Relaxed structures: R-3m CdCN2(11-20) on Pnma GeSe(100)

3 cells of CdCN2(11-20) on 5 of GeSe(100), with [1-100] along [011]; the film is strained by +0.1% and −3.2% in the plane and +1.5% along its normal. The learned potential PET-MAD placed the film on the substrate, for up to three pairs of terminations. DFT then relaxed up to 6 Å on each side of the interface, with the rest of the substrate held and the rest of the film rigid, and the same atoms of each slab alone.

The interface (33 C, 33 Cd, 50 Ge, 66 N and 50 Se atoms), relaxed in r2SCAN+rVV10:
232
Lattice="3.7854 4.5711 0 -11.3563 9.1422 0 0 0 60.48" pbc="T T F"
Ge -0.952 2.819 7.603
Ge -8.523 7.391 7.603
Ge -4.738 7.391 7.603
Ge -0.952 7.391 7.603
Ge -8.523 11.962 7.603
Se -2.842 4.536 7.815
Se 0.943 4.536 7.815
Se -10.413 9.107 7.815
Se -6.628 9.107 7.815
Se -2.842 9.107 7.815
Se -0.948 2.262 10.076
Se -4.734 6.833 10.076
Se -0.948 6.833 10.076
Se -8.519 11.404 10.076
Se -4.734 11.404 10.076
Ge -2.842 5.123 10.292
Ge 0.944 5.123 10.292
Ge -10.412 9.694 10.292
Ge -6.627 9.694 10.292
Ge -2.842 9.694 10.292
Ge -4.732 4.04 13.12
Ge -0.946 4.04 13.12
Ge 2.839 4.04 13.12
Ge -8.517 8.611 13.12
Ge -4.732 8.611 13.12
Se -2.839 2.337 13.387
Se 0.946 2.337 13.387
Se -6.625 6.908 13.387
Se -2.839 6.908 13.387
Se -6.625 11.479 13.387
Se -4.732 4.623 15.616
Se -0.946 4.623 15.616
Se 2.839 4.623 15.616
Se -8.517 9.194 15.616
Se -4.732 9.194 15.616
Ge 0.946 1.754 15.884
Ge -6.625 6.325 15.884
Ge -2.839 6.325 15.884
Ge 0.946 6.325 15.884
Ge -6.625 10.896 15.884
Ge -0.946 2.817 18.572
Ge -8.517 7.388 18.572
Ge -4.732 7.388 18.572
Ge -0.946 7.388 18.572
Ge -8.517 11.959 18.572
Se -2.839 4.519 18.84
Se 0.946 4.519 18.84
Se -10.41 9.091 18.84
Se -6.625 9.091 18.84
Se -2.839 9.091 18.84
Se -0.946 2.234 21.068
Se -4.732 6.805 21.068
Se -0.946 6.805 21.068
Se -8.517 11.376 21.068
Se -4.732 11.376 21.068
Ge -2.839 5.102 21.336
Ge 0.946 5.103 21.336
Ge -10.41 9.674 21.336
Ge -6.625 9.674 21.336
Ge -2.839 9.674 21.336
Ge -4.732 4.04 24.024
Ge -0.946 4.04 24.024
Ge 2.839 4.04 24.024
Ge -8.517 8.611 24.024
Ge -4.732 8.611 24.024
Se -2.839 2.337 24.292
Se 0.946 2.337 24.292
Se -6.625 6.908 24.292
Se -2.839 6.908 24.292
Se -6.625 11.479 24.292
Se -4.732 4.623 26.52
Se -0.946 4.623 26.52
Se 2.839 4.623 26.52
Se -8.517 9.194 26.52
Se -4.732 9.194 26.52
Ge 0.946 1.754 26.788
Ge -6.625 6.325 26.788
Ge -2.839 6.325 26.788
Ge 0.946 6.325 26.788
Ge -6.625 10.896 26.788
Ge -0.967 2.86 29.494
Ge -8.503 11.982 29.531
Ge -8.472 7.368 29.648
Ge -4.684 7.406 29.64
Ge -0.977 7.449 29.598
Se 0.952 4.554 29.743
Se -2.863 4.548 29.781
Se -10.385 9.098 29.844
Se -6.595 9.103 29.787
Se -2.833 9.136 29.82
Se -0.965 2.309 31.991
Se -8.492 11.446 32.02
Se -4.736 11.421 32.137
Ge 1.012 5.027 32.227
Se -0.926 6.696 32.156
Se -4.702 6.821 32.158
Ge -6.62 9.699 32.25
Ge -10.408 9.857 32.247
Ge -2.86 4.981 32.327
Ge -2.839 9.715 32.438
C -0.034 3.477 35.024
N -0.882 4.369 34.991
N -6.052 5.851 34.968
Cd -0.627 6.572 35.046
Cd -5.723 8.008 35.049
Cd -10.733 9.512 35.041
N 0.808 2.587 35.065
N -4.212 4.231 35.1
C -5.114 5.045 35.065
N -5.453 10.154 35.085
C -6.327 11.022 35.113
N -7.184 11.89 35.124
Cd -2.487 4.25 36.712
C 1.888 5.757 36.741
N 0.947 6.543 36.731
Cd -3.829 10.296 36.743
Cd -8.881 11.828 36.713
N 2.826 4.971 36.757
N -2.167 6.538 36.764
C -3.157 7.262 36.771
N -7.275 8.014 36.803
N -4.145 7.983 36.773
C -8.233 8.775 36.787
N -9.193 9.537 36.767
N 0.949 2.685 38.549
C -0.004 3.457 38.542
N -4.068 4.232 38.533
N -0.958 4.23 38.535
C -5.048 4.971 38.527
N -6.027 5.713 38.517
N -7.295 11.823 38.543
Cd -0.621 6.516 38.564
Cd -5.694 8.013 38.575
Cd -10.742 9.537 38.563
N -5.366 10.305 38.557
C -6.331 11.065 38.551
Cd -2.529 4.21 40.326
N 2.823 4.944 40.328
C 1.888 5.734 40.326
N -2.224 6.468 40.328
N 0.952 6.524 40.326
C -3.159 7.258 40.326
N -7.272 7.991 40.328
N -4.095 8.048 40.326
C -8.206 8.782 40.326
N -9.142 9.572 40.326
Cd -3.791 10.305 40.326
Cd -8.838 11.829 40.326
N 0.93 2.658 42.12
C -0.004 3.449 42.118
N -4.117 4.182 42.12
N -0.941 4.239 42.118
C -5.052 4.973 42.118
N -5.988 5.763 42.118
Cd -0.637 6.496 42.118
Cd -5.684 8.019 42.118
Cd -10.731 9.543 42.118
N -5.379 10.277 42.12
C -6.314 11.068 42.118
N -7.25 11.857 42.118
Cd -2.529 4.21 43.911
N 2.823 4.944 43.912
C 1.888 5.734 43.911
N -2.224 6.468 43.912
N 0.952 6.524 43.91
C -3.159 7.258 43.911
N -7.272 7.991 43.912
N -4.095 8.048 43.91
C -8.206 8.782 43.911
N -9.142 9.572 43.91
Cd -3.791 10.305 43.911
Cd -8.838 11.829 43.911
N 0.93 2.658 45.705
C -0.004 3.449 45.703
N -4.117 4.182 45.705
N -0.941 4.239 45.703
C -5.052 4.973 45.703
N -5.988 5.763 45.703
Cd -0.637 6.496 45.703
Cd -5.684 8.019 45.703
Cd -10.731 9.543 45.703
N -5.379 10.277 45.705
C -6.314 11.068 45.703
N -7.25 11.857 45.703
Cd -2.529 4.21 47.495
N 2.823 4.944 47.497
C 1.888 5.734 47.495
N -2.224 6.468 47.497
N 0.952 6.524 47.495
C -3.159 7.258 47.495
N -7.272 7.991 47.497
N -4.095 8.048 47.495
C -8.206 8.782 47.495
N -9.142 9.572 47.495
Cd -3.791 10.305 47.495
Cd -8.838 11.829 47.495
Cd -0.635 6.496 49.228
Cd -5.682 8.02 49.228
Cd -10.729 9.544 49.228
N 0.956 2.686 49.303
C -0.003 3.45 49.293
N -4.091 4.209 49.303
N -0.962 4.215 49.293
C -5.05 4.973 49.293
N -6.01 5.739 49.293
N -5.353 10.304 49.303
C -6.312 11.068 49.293
N -7.272 11.834 49.293
N 2.81 4.921 50.994
C 1.894 5.729 50.998
N -2.237 6.445 50.994
N 0.977 6.536 50.977
C -3.153 7.253 50.998
N -7.285 7.969 50.994
N -4.07 8.06 50.977
C -8.2 8.777 50.998
N -9.117 9.584 50.977
Cd -2.518 4.203 51.181
Cd -3.78 10.298 51.181
Cd -8.828 11.822 51.181
Cd -0.625 6.489 52.66
Cd -5.672 8.013 52.66
Cd -10.72 9.537 52.66
N 0.838 2.529 52.875
C 0.013 3.439 52.867
N -4.209 4.053 52.875
N -0.812 4.348 52.851
C -5.034 4.963 52.867
N -5.86 5.872 52.851
N -5.471 10.147 52.875
C -6.296 11.058 52.867
N -7.121 11.966 52.851

The strained slab of R-3m CdCN2(11-20) alone (33 C, 33 Cd and 66 N atoms), relaxed in r2SCAN+rVV10:
132
Lattice="3.7854 4.5711 0 -11.3563 9.1422 0 0 0 32" pbc="T T F"
N 0.821 2.535 7.078
C -0.001 3.446 7.063
N -4.226 4.058 7.078
N -0.824 4.357 7.08
C -5.049 4.969 7.063
N -5.871 5.88 7.08
N -5.488 10.153 7.078
C -6.311 11.064 7.063
N -7.133 11.975 7.08
Cd -0.633 6.493 7.198
Cd -5.68 8.017 7.198
Cd -10.728 9.541 7.198
Cd -2.527 4.208 8.76
Cd -3.789 10.303 8.76
Cd -8.836 11.827 8.76
N 2.831 4.951 8.89
C 1.889 5.732 8.891
N -2.216 6.475 8.89
N 0.947 6.513 8.893
C -3.158 7.256 8.891
N -7.263 7.999 8.89
N -4.1 8.037 8.893
C -8.205 8.78 8.891
N -9.147 9.561 8.893
N 0.96 2.691 10.613
C -0.006 3.448 10.617
N -4.087 4.215 10.613
N -0.973 4.205 10.615
C -5.053 4.972 10.617
N -6.02 5.729 10.615
N -5.349 10.309 10.613
C -6.315 11.067 10.617
N -7.282 11.824 10.615
Cd -0.637 6.495 10.67
Cd -5.684 8.019 10.67
Cd -10.731 9.543 10.67
Cd -2.531 4.21 12.414
N 2.821 4.944 12.415
C 1.886 5.735 12.414
N -2.226 6.468 12.415
N 0.95 6.525 12.413
C -3.161 7.258 12.414
N -7.274 7.992 12.415
N -4.097 8.048 12.413
C -8.208 8.782 12.414
N -9.144 9.572 12.413
Cd -3.793 10.305 12.414
Cd -8.84 11.829 12.414
N 0.928 2.659 14.208
C -0.006 3.449 14.206
N -4.119 4.182 14.208
N -0.942 4.239 14.206
C -5.054 4.973 14.206
N -5.99 5.763 14.206
Cd -0.639 6.496 14.206
Cd -5.686 8.02 14.206
Cd -10.733 9.543 14.206
N -5.381 10.277 14.208
C -6.315 11.068 14.206
N -7.251 11.858 14.206
Cd -2.531 4.21 15.998
N 2.821 4.944 16
C 1.886 5.735 15.998
N -2.226 6.468 16
N 0.95 6.525 15.998
C -3.161 7.258 15.998
N -7.274 7.992 16
N -4.097 8.048 15.998
C -8.208 8.782 15.998
N -9.144 9.572 15.998
Cd -3.793 10.305 15.998
Cd -8.84 11.829 15.998
N 0.928 2.659 17.792
C -0.006 3.449 17.791
N -4.119 4.182 17.792
N -0.942 4.239 17.79
C -5.054 4.973 17.791
N -5.99 5.763 17.79
Cd -0.639 6.496 17.791
Cd -5.686 8.02 17.791
Cd -10.733 9.543 17.791
N -5.381 10.277 17.792
C -6.315 11.068 17.791
N -7.251 11.858 17.79
Cd -2.531 4.21 19.583
N 2.821 4.944 19.585
C 1.886 5.735 19.583
N -2.226 6.468 19.585
N 0.95 6.525 19.583
C -3.161 7.258 19.583
N -7.274 7.992 19.585
N -4.097 8.048 19.583
C -8.208 8.782 19.583
N -9.144 9.572 19.583
Cd -3.793 10.305 19.583
Cd -8.84 11.829 19.583
Cd -0.637 6.497 21.316
Cd -5.684 8.02 21.316
Cd -10.731 9.544 21.316
N 0.954 2.686 21.391
C -0.005 3.45 21.38
N -4.093 4.21 21.391
N -0.964 4.215 21.381
C -5.052 4.974 21.38
N -6.012 5.739 21.381
N -5.355 10.304 21.391
C -6.314 11.069 21.38
N -7.273 11.834 21.381
N 2.808 4.921 23.082
C 1.892 5.73 23.086
N -2.239 6.445 23.082
N 0.975 6.537 23.065
C -3.155 7.253 23.086
N -7.286 7.969 23.082
N -4.072 8.06 23.065
C -8.202 8.777 23.086
N -9.119 9.584 23.065
Cd -2.52 4.204 23.269
Cd -3.782 10.299 23.269
Cd -8.829 11.822 23.269
Cd -0.627 6.49 24.748
Cd -5.674 8.014 24.748
Cd -10.722 9.537 24.748
N -0.814 4.348 24.938
N -5.862 5.872 24.938
N -7.123 11.967 24.938
N 0.836 2.529 24.963
C 0.011 3.439 24.955
N -4.211 4.053 24.963
C -5.036 4.963 24.955
N -5.473 10.148 24.963
C -6.298 11.058 24.955
